Relaxed structures from a DFT study of an O vacancy holding one H in amorphous In-Ga-Zn oxide (In:Ga:Zn = 1:1:4)

They can include metastable forms and reference structures, such as a clean host or a free molecule. Learned potentials proposed many of the starting structures, and made any amorphous part.

A periodic cell (Ga12HIn12O83Zn48, charge +1), relaxed in r2SCAN:
156
Lattice="12.4607 0 0 0 12.4607 0 0 0 12.4607" pbc="T T T"
Zn 3.809 3.14 0.019
O 10.761 6.479 0.033
O 7.615 7.847 0.038
Zn 9.437 10.395 0.034
Zn 5.886 12.083 0.047
Zn 2.319 0.467 0.141
O 2.551 9.986 0.08
Zn 11.515 8.243 0.243
Zn 1.261 5.625 0.362
Zn 7.685 5.914 0.421
In 2.492 8.025 0.482
O 7.862 11.621 0.455
O 11.534 1.454 0.583
Zn 6.891 2.893 0.567
O 3.196 4.899 0.689
O 4.154 0.085 0.767
Ga 4.509 6.087 1.111
O 0.655 7.44 1.214
In 0.178 3.01 1.253
O 8.437 1.874 1.434
O 5.462 9.887 1.377
Ga 11.839 12.343 1.414
O 5.235 2.919 1.492
O 10.16 9.234 1.522
Zn 3.722 10.793 1.472
O 10.533 3.952 1.556
O 1.192 11.956 1.557
O 6.141 5.718 1.716
Ga 10.537 5.843 1.754
Zn 8.462 8.315 1.768
O 8.818 6.381 2.009
O 3.58 7.311 2.213
Zn 8.069 0.156 2.263
Zn 4.676 1.186 2.295
O 0.979 4.637 2.322
Zn 2.801 3.903 2.428
Zn 5.186 8.443 2.689
O 3.019 2.008 2.871
In 9.322 2.96 3.051
O 11.286 11.998 3.097
O 6.189 0.223 3.15
Zn 7.302 6.162 3.231
Zn 0.547 7.684 3.161
O 7.173 8.684 3.172
O 3.103 10.461 3.23
Ga 1.338 11.004 3.196
Zn 5.745 3.87 3.258
Zn 6.706 10.64 3.311
O 11.33 6.429 3.409
O 0.201 9.591 3.357
O 0.146 2.372 3.494
O 7.657 4.135 3.529
In 10.564 10.069 3.476
O 8.622 11.217 3.549
O 3.992 4.727 3.667
Ga 1.789 1.694 4.144
In 12.365 4.611 4.171
Ga 3.511 6.457 4.167
O 5.108 7.344 4.31
Zn 11.524 0.924 4.393
O 1.716 6.815 4.408
O 1.404 12.368 4.548
O 9.544 1.433 4.551
O 10.382 4.007 4.659
Zn 5.864 1.165 4.875
O 8.127 6.683 4.921
Zn 3.927 11.002 4.85
Zn 10.119 7.057 4.97
O 5.808 10.245 5.046
O 5.613 3.034 5.169
Zn 8.552 4.799 5.204
Zn 8.653 12.263 5.203
In 6.635 8.274 5.319
O 10.532 8.945 5.271
Zn 3.795 3.757 5.568
O 2.221 2.629 5.658
O 4.392 0.234 5.827
O 3.457 5.692 6.111
O 0.447 4.847 6.204
O 11.902 1.306 6.275
Zn 1.6 6.416 6.339
O 2.665 10.496 6.257
O 7.149 0.527 6.363
In 10.12 2.549 6.379
Ga 1.414 11.856 6.371
Zn 5.878 11.511 6.539
O 8.454 3.706 6.732
O 12.34 10.989 6.708
Zn 12.166 9.109 6.764
O 10.061 6.345 6.852
Zn 9.4 9.504 6.862
O 9.333 11.417 6.853
In 6.476 3.404 7.143
O 6.393 5.54 7.135
O 7.737 8.486 7.103
O 4.878 8.036 7.156
In 0.851 2.727 7.259
Ga 4.729 6.217 7.327
Zn 3.819 1.19 7.447
Zn 8.101 6.42 7.412
O 1.282 7.995 7.504
O 4.371 3.132 7.626
Zn 11.524 5.28 7.555
In 3.217 9.171 7.639
Zn 11.057 12.2 7.578
O 1.878 0.641 7.713
O 11.385 3.416 7.944
Zn 8.242 0.199 7.987
O 5.274 10.551 8.104
O 9.75 1.345 8.18
O 10.785 8.935 8.187
Zn 6.281 8.848 8.353
Zn 10.25 7.2 8.741
O 1.835 3.498 9.005
O 3.955 5.789 8.968
O 5.031 0.828 9.09
Ga 3.586 3.971 9.102
O 7.016 3.189 9.201
O 11.913 6.3 9.313
H 7.452 11.919 9.338
Zn 0.902 0.182 9.367
Ga 10.598 2.474 9.447
O 8.594 6.401 9.412
Ga 5.794 11.672 9.448
O 11.596 11.721 9.471
In 0.942 7.748 9.692
O 2.942 8.902 9.675
Zn 10.896 9.979 9.852
O 12.282 1.767 10.02
Zn 8.207 4.516 10.035
Ga 5.793 2.195 10.121
O 6.286 8.237 10.099
O 10.1 4.015 10.395
Zn 3.851 7.061 10.371
O 4.393 3.289 10.639
Zn 8.229 7.946 10.57
Zn 1.106 3.035 10.758
O 9.3 9.528 10.805
Zn 3.262 10.53 10.761
O 1.875 11.923 10.894
O 9.688 1.567 11.012
Zn 11.347 5.397 10.972
O 12.339 9.021 11.025
O 5.224 10.885 11.027
Zn 11.266 0.411 11.146
O 1.995 6.786 11.232
O 6.492 1.367 11.633
Zn 0.691 10.608 11.85
Zn 8.345 0.712 11.897
O 0.196 4.295 11.939
O 7.91 4.22 12.049
In 5.922 8.975 11.992
O 4.493 7.394 12.173
Zn 9.735 3.206 12.265
O 11.314 11.302 12.416
O 1.994 2.34 12.453

A periodic cell (Ga12HIn12O83Zn48, charge +1), relaxed in HSE06:
156
Lattice="12.4607 0 0 0 12.4607 0 0 0 12.4607" pbc="T T T"
O 1.993 2.338 0
Zn 3.802 3.151 0.016
O 7.606 7.85 0.032
Zn 9.448 10.409 0.039
Zn 5.882 12.065 0.041
Zn 2.324 0.463 0.142
O 10.793 6.468 0.051
O 2.545 9.969 0.076
Zn 11.527 8.236 0.251
Zn 1.249 5.628 0.378
Zn 7.68 5.918 0.421
In 2.508 8.018 0.479
O 7.868 11.636 0.453
O 11.546 1.459 0.598
Zn 6.889 2.891 0.569
O 3.19 4.903 0.702
O 4.155 0.073 0.773
Ga 4.508 6.084 1.108
In 0.179 3.014 1.249
O 0.681 7.444 1.22
O 5.448 9.862 1.332
O 8.439 1.893 1.441
Ga 11.851 12.349 1.417
O 5.232 2.923 1.493
O 10.161 9.24 1.527
Zn 3.721 10.775 1.467
O 10.531 3.949 1.575
O 1.195 11.954 1.559
O 6.141 5.731 1.706
Ga 10.543 5.836 1.763
Zn 8.462 8.314 1.754
O 8.827 6.384 2
O 3.605 7.323 2.196
Zn 8.062 0.166 2.25
Zn 4.667 1.187 2.286
O 0.964 4.622 2.338
Zn 2.796 3.913 2.443
Zn 5.22 8.435 2.669
O 3.026 2.022 2.9
In 9.309 2.966 3.058
O 11.297 11.998 3.095
O 6.193 0.233 3.155
Zn 7.32 6.137 3.219
Zn 0.562 7.687 3.167
O 7.185 8.714 3.167
O 3.098 10.479 3.229
Ga 1.337 11.009 3.197
Zn 5.732 3.856 3.27
O 11.342 6.412 3.414
O 0.199 9.6 3.352
Zn 6.731 10.665 3.352
O 0.151 2.371 3.502
O 7.648 4.13 3.532
In 10.574 10.076 3.466
O 8.641 11.233 3.547
O 3.993 4.744 3.669
Ga 1.788 1.694 4.157
In 12.33 4.575 4.164
Ga 3.54 6.473 4.171
O 5.143 7.338 4.302
Zn 11.519 0.933 4.39
O 1.777 6.903 4.42
O 9.549 1.444 4.549
O 1.406 12.37 4.554
O 10.366 3.998 4.662
Zn 5.867 1.16 4.899
O 8.137 6.68 4.907
Zn 3.922 10.98 4.86
Zn 10.123 7.061 4.973
O 5.805 10.227 5.048
O 5.607 3.032 5.182
Zn 8.541 4.795 5.215
Zn 8.668 12.27 5.204
In 6.666 8.272 5.283
O 10.523 8.954 5.252
Zn 3.788 3.758 5.569
O 2.207 2.634 5.669
O 4.391 0.223 5.83
O 3.466 5.69 6.111
O 0.434 4.863 6.168
O 11.891 1.313 6.279
Zn 1.606 6.415 6.309
O 2.67 10.496 6.282
O 7.152 0.495 6.356
In 10.115 2.548 6.384
Ga 1.422 11.855 6.372
Zn 5.868 11.496 6.538
O 8.435 3.676 6.718
O 12.355 10.992 6.717
Zn 12.161 9.118 6.772
O 10.053 6.336 6.853
Zn 9.399 9.507 6.853
O 9.344 11.421 6.855
O 6.391 5.552 7.137
O 7.722 8.491 7.076
In 6.465 3.431 7.151
O 4.835 8.031 7.179
In 0.844 2.713 7.261
Ga 4.724 6.216 7.332
Zn 8.092 6.446 7.432
Zn 3.821 1.179 7.452
Zn 11.53 5.275 7.542
O 1.266 7.982 7.514
O 4.376 3.125 7.63
In 3.174 9.142 7.636
Zn 11.061 12.201 7.575
O 1.873 0.639 7.711
O 11.391 3.412 7.935
Zn 8.249 0.204 7.978
O 5.279 10.56 8.111
O 9.747 1.36 8.182
O 10.775 8.937 8.182
Zn 6.255 8.853 8.329
Zn 10.263 7.191 8.728
O 1.834 3.482 8.996
O 3.954 5.768 8.966
O 5.038 0.826 9.092
Ga 3.579 3.958 9.094
O 6.998 3.205 9.201
O 11.916 6.297 9.314
Zn 0.904 0.179 9.372
Ga 10.602 2.473 9.448
O 8.602 6.413 9.418
H 7.452 11.918 9.354
Ga 5.792 11.671 9.452
O 11.598 11.725 9.47
In 0.928 7.745 9.7
O 2.917 8.895 9.666
Zn 10.9 9.98 9.848
O 12.28 1.767 10.019
Zn 8.208 4.52 10.044
Ga 5.786 2.199 10.116
O 6.317 8.275 10.086
O 10.099 4.005 10.397
Zn 3.806 7.035 10.366
O 4.381 3.282 10.633
Zn 8.234 7.97 10.57
Zn 1.104 3.031 10.76
O 9.315 9.539 10.815
Zn 3.258 10.517 10.761
O 1.876 11.916 10.896
O 9.692 1.56 11.017
Zn 11.348 5.386 10.974
O 12.34 9.018 11.023
O 5.218 10.88 11.02
Zn 11.268 0.414 11.147
O 1.976 6.793 11.237
O 6.48 1.37 11.627
Zn 0.693 10.604 11.85
Zn 8.321 0.719 11.871
O 0.202 4.291 11.946
O 7.909 4.223 12.05
In 5.908 8.95 11.971
O 4.49 7.369 12.149
Zn 9.724 3.196 12.274
O 11.326 11.314 12.421

A periodic cell (Ga12HIn12O83Zn48, charge -1), relaxed in r2SCAN:
156
Lattice="12.4607 0 0 0 12.4607 0 0 0 12.4607" pbc="T T T"
O 2.006 2.337 0.005
Zn 3.823 3.151 0.024
O 10.796 6.406 0.039
O 2.614 10.003 0.047
Zn 5.923 12.068 0.025
Zn 2.359 0.468 0.111
O 7.536 7.78 0.087
Zn 1.209 5.652 0.382
In 2.458 8.042 0.426
Zn 6.943 2.705 0.509
Zn 7.656 5.841 0.464
O 7.807 11.588 0.482
O 11.517 1.454 0.591
O 4.188 0.095 0.744
O 3.203 4.908 0.686
Ga 4.506 6.118 1.092
O 0.619 7.471 1.157
In 0.153 3.021 1.258
O 5.428 9.849 1.339
Ga 11.891 12.347 1.409
O 8.486 1.936 1.525
O 5.277 2.899 1.454
O 10.084 9.308 1.532
Zn 3.738 10.81 1.468
O 10.547 3.945 1.615
O 1.25 12 1.585
O 6.108 5.716 1.777
Ga 10.541 5.834 1.759
Zn 8.426 8.349 1.754
O 8.825 6.398 2
Zn 8.107 0.148 2.146
O 3.554 7.331 2.171
Zn 4.689 1.189 2.285
O 0.976 4.647 2.327
Zn 2.8 3.921 2.418
Zn 5.153 8.487 2.688
O 3.045 2.033 2.888
O 6.189 0.226 3.14
In 9.317 2.994 3.128
Zn 0.522 7.698 3.1
O 11.324 12.015 3.094
Zn 5.756 3.892 3.212
Zn 7.339 6.167 3.236
O 7.148 8.723 3.191
O 3.129 10.486 3.239
Ga 1.356 11.014 3.206
O 11.322 6.438 3.417
O 0.21 9.608 3.365
Zn 6.743 10.69 3.352
O 0.148 2.381 3.493
In 10.551 10.097 3.457
O 7.657 4.179 3.601
O 8.642 11.279 3.571
O 3.99 4.757 3.658
Ga 1.792 1.706 4.139
Ga 3.478 6.478 4.144
In 12.365 4.627 4.186
O 4.997 7.474 4.341
Zn 11.52 0.939 4.401
O 1.673 6.8 4.377
O 9.564 1.447 4.599
O 1.41 12.384 4.553
O 10.393 4.026 4.721
Zn 5.851 1.164 4.857
O 8.119 6.72 4.918
Zn 3.943 11.006 4.88
Zn 10.115 7.083 4.977
O 5.589 3.041 5.135
O 5.838 10.294 5.099
Zn 8.618 12.302 5.241
Zn 8.58 4.851 5.276
In 6.614 8.293 5.32
O 10.53 8.966 5.267
O 2.182 2.675 5.641
Zn 3.787 3.76 5.556
O 4.378 0.244 5.838
O 3.438 5.707 6.1
O 0.427 4.867 6.231
O 2.622 10.482 6.241
O 11.896 1.303 6.29
Zn 1.584 6.439 6.326
O 7.138 0.62 6.354
In 10.086 2.507 6.439
Ga 1.381 11.858 6.369
Zn 5.9 11.575 6.597
O 12.295 11 6.689
O 8.455 3.715 6.768
Zn 12.154 9.118 6.775
O 10.033 6.343 6.854
Zn 9.381 9.507 6.853
O 9.259 11.412 6.891
In 6.473 3.356 7.114
O 6.379 5.513 7.1
O 7.734 8.47 7.097
O 4.903 8.025 7.198
In 0.83 2.717 7.265
Ga 4.724 6.209 7.313
Zn 3.82 1.137 7.501
Zn 8.059 6.424 7.473
O 1.284 8.014 7.49
O 4.357 3.112 7.602
Zn 11.473 5.247 7.564
Zn 10.99 12.17 7.604
O 1.856 0.636 7.707
In 3.288 9.246 7.666
O 11.361 3.382 7.984
O 5.176 10.567 8.107
Zn 8.123 0.079 8.159
O 9.694 1.283 8.213
O 10.754 8.934 8.195
Zn 6.298 8.934 8.348
Zn 10.241 7.189 8.762
O 1.832 3.468 9.012
O 3.96 5.75 8.954
O 4.926 0.779 9.139
Ga 3.589 3.93 9.092
O 6.969 3.175 9.186
O 11.901 6.272 9.316
Zn 0.895 0.171 9.375
O 8.606 6.317 9.423
Ga 6.027 11.718 9.369
Ga 10.556 2.409 9.499
O 11.61 11.678 9.465
In 0.97 7.708 9.641
O 2.998 8.87 9.681
Zn 10.969 9.926 9.89
O 12.268 1.725 10.05
Ga 5.764 2.139 10.094
Zn 8.205 4.428 10.076
O 6.566 8.398 10.089
O 10.082 3.947 10.447
Zn 3.784 6.994 10.364
O 4.393 3.272 10.639
Zn 8.33 7.808 10.696
Zn 3.361 10.572 10.714
H 9.152 11.323 10.742
Zn 1.1 2.998 10.769
O 1.939 11.935 10.862
O 9.635 1.51 11.034
Zn 11.323 5.32 10.97
O 0.053 9.035 10.954
O 5.292 10.898 10.963
Zn 8.247 0.193 11.112
Zn 11.203 0.348 11.149
O 9.816 8.961 11.141
O 1.981 6.738 11.211
O 6.587 1.301 11.54
Zn 0.775 10.609 11.828
O 0.22 4.279 11.941
In 5.925 8.996 11.946
O 7.877 4.173 12.069
O 4.505 7.383 12.113
Zn 9.649 2.975 12.376
Zn 9.438 10.472 12.4
O 11.433 11.272 12.425
Zn 11.305 8.263 12.459

A periodic cell (Ga12HIn12O83Zn48, charge -1), relaxed in HSE06:
156
Lattice="12.4607 0 0 0 12.4607 0 0 0 12.4607" pbc="T T T"
O 2.004 2.335 0.014
Zn 3.817 3.158 0.018
Zn 5.911 12.063 0.011
Zn 2.357 0.464 0.119
O 10.83 6.403 0.057
O 7.527 7.781 0.076
O 2.601 9.983 0.05
Zn 1.202 5.653 0.392
In 2.478 8.029 0.426
Zn 6.937 2.712 0.505
Zn 7.653 5.845 0.47
O 7.804 11.603 0.475
O 11.522 1.464 0.611
O 3.199 4.908 0.697
O 4.183 0.081 0.754
Ga 4.507 6.109 1.089
O 0.66 7.458 1.168
In 0.151 3.025 1.259
O 5.418 9.823 1.307
Ga 11.895 12.354 1.41
O 8.482 1.951 1.532
O 5.272 2.9 1.456
O 10.08 9.315 1.534
Zn 3.737 10.788 1.466
O 10.546 3.949 1.636
O 1.246 11.999 1.587
Zn 8.424 8.348 1.74
O 6.11 5.722 1.769
Ga 10.549 5.834 1.77
O 8.834 6.403 1.994
Zn 8.09 0.159 2.141
O 3.583 7.336 2.162
Zn 4.678 1.188 2.278
O 0.964 4.627 2.348
Zn 2.796 3.926 2.432
Zn 5.196 8.463 2.668
O 3.048 2.041 2.916
O 6.187 0.237 3.148
In 9.306 2.994 3.132
Zn 0.544 7.702 3.103
O 11.331 12.012 3.092
Zn 5.745 3.882 3.221
Zn 7.355 6.147 3.231
O 7.163 8.746 3.188
O 3.117 10.502 3.238
Ga 1.349 11.02 3.205
O 11.335 6.423 3.424
O 0.203 9.615 3.353
In 10.558 10.101 3.444
Zn 6.76 10.709 3.389
O 0.151 2.378 3.507
O 7.652 4.172 3.598
O 8.656 11.29 3.565
O 3.99 4.763 3.661
Ga 3.509 6.488 4.148
Ga 1.79 1.705 4.153
In 12.33 4.592 4.18
O 5.054 7.438 4.327
Zn 11.515 0.942 4.4
O 1.736 6.888 4.388
O 9.567 1.458 4.601
O 1.411 12.383 4.561
O 10.377 4.016 4.72
Zn 5.854 1.161 4.883
O 8.13 6.713 4.913
Zn 3.93 10.991 4.884
Zn 10.122 7.088 4.98
O 5.825 10.27 5.095
O 5.588 3.041 5.152
O 10.518 8.975 5.244
Zn 8.635 12.304 5.241
Zn 8.57 4.84 5.277
In 6.64 8.291 5.294
Zn 3.781 3.76 5.559
O 2.173 2.671 5.657
O 4.372 0.233 5.841
O 3.449 5.706 6.1
O 0.422 4.889 6.191
O 7.137 0.572 6.343
O 11.887 1.305 6.295
Zn 1.594 6.448 6.299
O 2.626 10.479 6.264
In 10.082 2.507 6.442
Ga 1.387 11.853 6.372
Zn 5.881 11.552 6.591
O 12.307 11 6.693
O 8.437 3.688 6.752
Zn 12.162 9.126 6.797
Zn 9.387 9.511 6.84
O 10.033 6.335 6.856
O 9.276 11.415 6.89
In 6.46 3.39 7.125
O 6.38 5.529 7.109
O 7.723 8.482 7.074
O 4.874 8.021 7.213
In 0.827 2.697 7.269
Ga 4.72 6.209 7.318
Zn 3.818 1.132 7.502
Zn 8.059 6.447 7.478
O 1.282 8.007 7.507
O 4.361 3.109 7.608
Zn 11.492 5.245 7.551
Zn 10.998 12.176 7.601
O 1.849 0.631 7.708
In 3.275 9.236 7.674
O 11.374 3.381 7.968
Zn 8.132 0.086 8.143
O 5.17 10.566 8.115
O 9.697 1.301 8.213
O 10.745 8.933 8.189
Zn 6.284 8.932 8.331
Zn 10.256 7.178 8.751
O 1.832 3.452 9.007
O 3.961 5.736 8.953
O 4.926 0.777 9.137
Ga 3.583 3.922 9.088
O 6.952 3.19 9.184
O 11.91 6.273 9.315
Zn 0.896 0.167 9.385
O 8.607 6.334 9.422
Ga 6.013 11.712 9.378
Ga 10.561 2.415 9.496
O 11.613 11.679 9.459
In 0.964 7.708 9.649
O 2.982 8.87 9.677
Zn 10.961 9.929 9.882
O 12.263 1.724 10.05
Ga 5.759 2.139 10.085
Zn 8.204 4.435 10.076
O 6.563 8.422 10.081
O 10.083 3.954 10.427
Zn 3.767 6.986 10.356
O 4.385 3.264 10.632
Zn 8.318 7.826 10.687
Zn 3.351 10.562 10.724
H 9.188 11.347 10.735
Zn 1.096 2.991 10.774
O 0.042 9.031 10.945
O 1.933 11.928 10.872
O 9.639 1.525 11.036
Zn 11.327 5.315 10.973
O 5.281 10.889 10.964
Zn 8.246 0.214 11.131
Zn 11.188 0.341 11.139
O 9.805 8.972 11.14
O 1.976 6.749 11.21
O 6.569 1.309 11.539
Zn 0.77 10.598 11.83
O 0.223 4.275 11.949
In 5.911 8.977 11.932
O 7.884 4.178 12.069
O 4.507 7.361 12.101
Zn 9.641 2.981 12.381
Zn 11.279 8.268 12.442
Zn 9.441 10.487 12.399
O 11.439 11.284 12.428

A periodic cell (Ga12HIn12O83Zn48, charge +1), relaxed in r2SCAN:
156
Lattice="12.4607 0 0 0 12.4607 0 0 0 12.4607" pbc="T T T"
Zn 3.803 3.151 0.022
O 7.643 7.829 0.042
Zn 2.339 0.478 0.109
O 10.76 6.487 0.052
O 2.588 9.994 0.071
Zn 9.464 10.509 0.12
O 7.885 11.665 0.21
Zn 11.559 8.223 0.3
Zn 1.272 5.636 0.384
Zn 6.916 2.787 0.51
Zn 7.707 5.846 0.481
In 2.533 8.041 0.503
O 11.444 1.51 0.555
O 3.211 4.917 0.693
O 4.162 0.09 0.752
Ga 4.535 6.096 1.095
O 0.693 7.455 1.236
In 0.155 3.04 1.25
O 5.493 9.881 1.381
Ga 11.823 12.405 1.384
O 8.495 1.952 1.458
O 5.257 2.919 1.465
O 10.161 9.252 1.482
Zn 3.763 10.798 1.474
O 1.169 11.975 1.502
O 10.573 3.957 1.639
O 6.153 5.746 1.739
Ga 10.539 5.826 1.772
Zn 8.481 8.301 1.78
Zn 8.087 0.162 2.034
O 8.824 6.38 2.048
O 3.631 7.33 2.208
Zn 4.687 1.196 2.28
O 0.996 4.651 2.341
Zn 2.808 3.913 2.433
Zn 5.256 8.432 2.684
O 3.032 2.014 2.864
O 6.229 0.244 3.09
In 9.312 2.986 3.099
O 11.326 12.018 3.076
Zn 5.753 3.862 3.237
Zn 0.567 7.695 3.187
O 7.224 8.734 3.188
O 3.086 10.499 3.214
Ga 1.318 11.034 3.16
Zn 7.288 6.168 3.276
O 0.191 9.606 3.317
Zn 6.737 10.694 3.309
O 11.352 6.44 3.422
O 8.653 11.288 3.45
O 0.147 2.369 3.471
In 10.564 10.101 3.461
O 7.648 4.162 3.578
O 4.008 4.734 3.665
Ga 1.794 1.699 4.13
In 12.349 4.588 4.169
Ga 3.555 6.467 4.175
O 5.185 7.313 4.301
Zn 11.517 0.943 4.388
O 1.779 6.895 4.428
O 1.398 12.377 4.533
O 9.554 1.444 4.577
O 10.381 4.018 4.708
Zn 5.882 1.155 4.849
Zn 3.923 11.004 4.845
O 8.148 6.706 4.942
Zn 10.139 7.058 4.968
O 5.824 10.268 5.041
O 5.611 3.023 5.164
Zn 8.559 4.82 5.24
Zn 8.632 12.28 5.176
In 6.667 8.307 5.323
O 10.536 8.957 5.254
O 2.199 2.656 5.634
Zn 3.799 3.748 5.564
O 4.396 0.237 5.802
O 3.472 5.696 6.106
O 0.443 4.856 6.202
O 11.899 1.306 6.271
Zn 1.61 6.416 6.329
O 2.66 10.499 6.261
O 7.159 0.551 6.357
In 10.093 2.539 6.405
Ga 1.397 11.856 6.354
Zn 5.883 11.536 6.555
Zn 12.168 9.1 6.746
O 12.318 10.982 6.671
O 8.455 3.74 6.776
Zn 9.397 9.498 6.839
O 9.282 11.402 6.844
O 10.081 6.342 6.854
In 6.47 3.39 7.135
O 7.755 8.46 7.121
In 0.839 2.717 7.245
O 6.388 5.536 7.16
O 4.872 8.053 7.169
Ga 4.732 6.231 7.329
Zn 8.107 6.387 7.418
Zn 3.832 1.147 7.46
O 1.261 7.987 7.517
Zn 11.022 12.196 7.528
O 4.352 3.123 7.623
Zn 11.527 5.248 7.567
O 1.868 0.64 7.694
In 3.203 9.181 7.654
O 11.368 3.39 7.975
Zn 8.179 0.129 8.081
O 5.311 10.589 8.131
O 9.725 1.302 8.155
O 10.776 8.919 8.187
Zn 6.28 8.893 8.335
Zn 10.271 7.169 8.72
O 1.791 3.504 8.993
O 3.919 5.801 8.955
O 4.981 0.781 9.096
Ga 3.54 3.981 9.072
O 6.981 3.155 9.194
Zn 0.918 0.186 9.361
O 8.663 6.288 9.424
O 11.896 6.26 9.36
Ga 6.006 11.716 9.441
O 11.607 11.712 9.416
Ga 10.578 2.394 9.46
In 0.934 7.708 9.704
O 2.93 8.893 9.684
Zn 11.066 9.947 9.802
O 12.273 1.728 10.053
Ga 5.695 2.196 10.074
Zn 8.227 4.379 10.096
O 6.443 8.339 10.093
H 8.621 10.107 10.258
Zn 3.799 7.035 10.383
O 10.096 3.85 10.526
O 4.326 3.305 10.621
Zn 8.186 7.67 10.637
O 9.277 9.585 10.745
Zn 3.312 10.561 10.732
Zn 1.082 3.034 10.759
Zn 8.026 0.326 10.873
O 9.585 1.353 10.934
O 1.877 11.908 10.883
Zn 11.275 5.316 11.015
O 12.328 9.016 11.046
O 5.248 10.884 10.997
Zn 11.229 0.343 11.104
O 1.99 6.799 11.264
O 6.465 1.389 11.566
O 0.218 4.315 11.949
Zn 0.738 10.602 11.904
In 5.948 9.01 11.98
O 7.886 4.194 12.058
O 4.531 7.4 12.141
Zn 9.669 2.82 12.364
O 11.33 11.301 12.409
Zn 5.883 12.127 12.449
O 1.979 2.346 12.459

A periodic cell (Ga12HIn12O83Zn48, charge +1), relaxed in HSE06:
156
Lattice="12.4607 0 0 0 12.4607 0 0 0 12.4607" pbc="T T T"
O 1.979 2.343 0.009
Zn 3.8 3.158 0.018
O 7.637 7.828 0.026
Zn 2.339 0.473 0.114
O 10.79 6.474 0.067
O 2.577 9.978 0.066
Zn 9.473 10.521 0.125
O 7.89 11.673 0.23
Zn 11.569 8.215 0.308
Zn 1.267 5.635 0.399
Zn 6.915 2.787 0.514
Zn 7.703 5.851 0.474
In 2.544 8.035 0.497
O 11.46 1.511 0.571
O 3.209 4.917 0.701
O 4.159 0.079 0.759
Ga 4.533 6.094 1.091
In 0.158 3.041 1.25
O 0.715 7.459 1.239
O 5.479 9.855 1.344
Ga 11.835 12.406 1.389
O 8.497 1.964 1.469
O 5.255 2.923 1.47
O 10.16 9.255 1.488
Zn 3.76 10.78 1.466
O 1.171 11.974 1.511
O 10.58 3.953 1.663
O 6.153 5.77 1.728
Ga 10.548 5.818 1.779
Zn 8.479 8.295 1.761
Zn 8.077 0.174 2.043
O 8.837 6.38 2.034
O 3.643 7.336 2.189
Zn 4.68 1.195 2.271
Zn 2.809 3.92 2.447
O 0.987 4.635 2.354
Zn 5.276 8.422 2.666
O 3.041 2.026 2.894
O 6.23 0.25 3.096
In 9.306 2.988 3.104
O 11.329 12.016 3.075
Zn 0.58 7.698 3.19
O 7.231 8.747 3.176
O 3.083 10.515 3.213
Ga 1.319 11.037 3.165
Zn 5.743 3.848 3.253
Zn 7.315 6.143 3.259
O 0.189 9.614 3.316
Zn 6.756 10.708 3.336
O 11.362 6.427 3.425
O 0.155 2.367 3.478
In 10.572 10.105 3.453
O 8.669 11.29 3.454
O 7.643 4.154 3.574
O 4.01 4.75 3.668
Ga 1.795 1.698 4.142
In 12.321 4.559 4.159
Ga 3.575 6.479 4.182
O 5.193 7.328 4.303
Zn 11.517 0.948 4.386
O 1.826 6.965 4.437
O 1.399 12.377 4.541
O 9.562 1.454 4.576
O 10.369 4.01 4.709
Zn 5.883 1.151 4.872
O 8.156 6.698 4.929
Zn 3.923 10.98 4.853
Zn 10.141 7.061 4.969
O 5.826 10.25 5.037
O 5.608 3.023 5.177
Zn 8.549 4.81 5.244
O 10.528 8.964 5.239
Zn 8.649 12.284 5.176
In 6.695 8.303 5.284
O 2.188 2.656 5.645
Zn 3.793 3.746 5.568
O 4.394 0.225 5.806
O 3.477 5.693 6.108
O 0.432 4.869 6.166
O 7.164 0.519 6.344
O 11.893 1.309 6.275
Zn 1.612 6.411 6.302
O 2.667 10.497 6.281
In 10.091 2.537 6.406
Ga 1.409 11.852 6.357
Zn 5.877 11.52 6.548
O 12.34 10.981 6.692
O 8.438 3.709 6.759
Zn 12.154 9.107 6.752
Zn 9.392 9.502 6.833
O 9.303 11.405 6.843
O 10.074 6.334 6.854
In 6.46 3.416 7.144
O 7.737 8.465 7.091
In 0.836 2.701 7.247
O 6.384 5.547 7.159
O 4.826 8.045 7.202
Ga 4.725 6.227 7.336
Zn 8.098 6.415 7.431
Zn 3.836 1.135 7.467
Zn 11.533 5.24 7.548
O 1.243 7.973 7.524
Zn 11.031 12.2 7.529
O 4.359 3.117 7.626
In 3.153 9.145 7.645
O 1.865 0.636 7.694
O 11.378 3.386 7.96
Zn 8.191 0.136 8.061
O 5.328 10.602 8.136
O 9.728 1.317 8.156
O 10.763 8.921 8.187
Zn 6.257 8.896 8.312
Zn 10.284 7.157 8.707
O 1.795 3.486 8.986
O 3.922 5.778 8.958
O 4.984 0.783 9.1
Ga 3.541 3.963 9.069
O 6.965 3.171 9.193
Zn 0.917 0.184 9.365
O 8.663 6.309 9.424
O 11.903 6.26 9.356
Ga 6.001 11.715 9.449
O 11.606 11.717 9.423
Ga 10.583 2.399 9.456
In 0.919 7.709 9.713
O 2.898 8.89 9.672
Zn 11.055 9.955 9.797
O 12.272 1.732 10.049
Ga 5.697 2.194 10.072
Zn 8.225 4.386 10.1
O 6.459 8.379 10.081
H 8.611 10.14 10.27
Zn 3.766 7.017 10.375
O 10.096 3.856 10.507
O 4.324 3.295 10.617
Zn 8.189 7.713 10.619
O 9.268 9.615 10.744
Zn 3.306 10.55 10.731
Zn 1.083 3.029 10.762
Zn 8.034 0.336 10.915
O 9.593 1.365 10.938
O 1.876 11.904 10.886
Zn 11.283 5.309 11.015
O 12.317 9.014 11.039
O 5.24 10.876 10.995
Zn 11.232 0.356 11.108
O 1.974 6.808 11.266
O 6.455 1.39 11.569
Zn 0.734 10.6 11.893
O 0.224 4.31 11.956
In 5.936 8.988 11.963
O 7.895 4.192 12.062
O 4.526 7.382 12.12
Zn 9.663 2.827 12.366
O 11.337 11.312 12.414
Zn 5.871 12.116 12.437
